Relaxed surfaces of Pt (Fm-3m)

Miller indices refer to the conventional cell with roughly a = 3.9 Å. A slab's termination, or an adsorbate's site, needn't be the most stable one. Unless it was free, the lattice is the bulk crystal's, which may come from another functional.

A (111) slab with O2H added as an adsorbate (HO2Pt28), relaxed in RPBE with the first 14 atoms held:
31
Lattice="-1.4116 7.3351 0 -7.0582 2.445 0 0 0 21.1356" pbc="T T F"
Pt 0 0 5.854
Pt -4.235 2.445 5.854
Pt -1.412 2.445 5.854
Pt -5.647 4.89 5.854
Pt -2.823 4.89 5.854
Pt -7.058 7.335 5.854
Pt -4.235 7.335 5.854
Pt -2.823 1.63 8.176
Pt -7.058 4.075 8.176
Pt -4.235 4.075 8.176
Pt -1.412 4.075 8.176
Pt -5.647 6.52 8.176
Pt -2.823 6.52 8.176
Pt -7.058 8.965 8.176
Pt -1.405 0.807 10.44
Pt -7.06 5.697 10.429
Pt -4.241 5.702 10.438
Pt -1.415 5.69 10.438
Pt -5.63 3.243 10.486
Pt -2.843 3.241 10.487
Pt -5.646 8.166 10.497
Pt -5.657 4.879 12.748
Pt -2.818 4.886 12.747
Pt -7.068 7.298 12.749
Pt -4.227 7.296 12.75
Pt -1.424 7.315 12.749
Pt -1.403 2.425 12.751
Pt -4.231 2.415 12.939
O -4.375 2.41 14.95
O -3.117 2.534 15.622
H -3.048 3.506 15.744
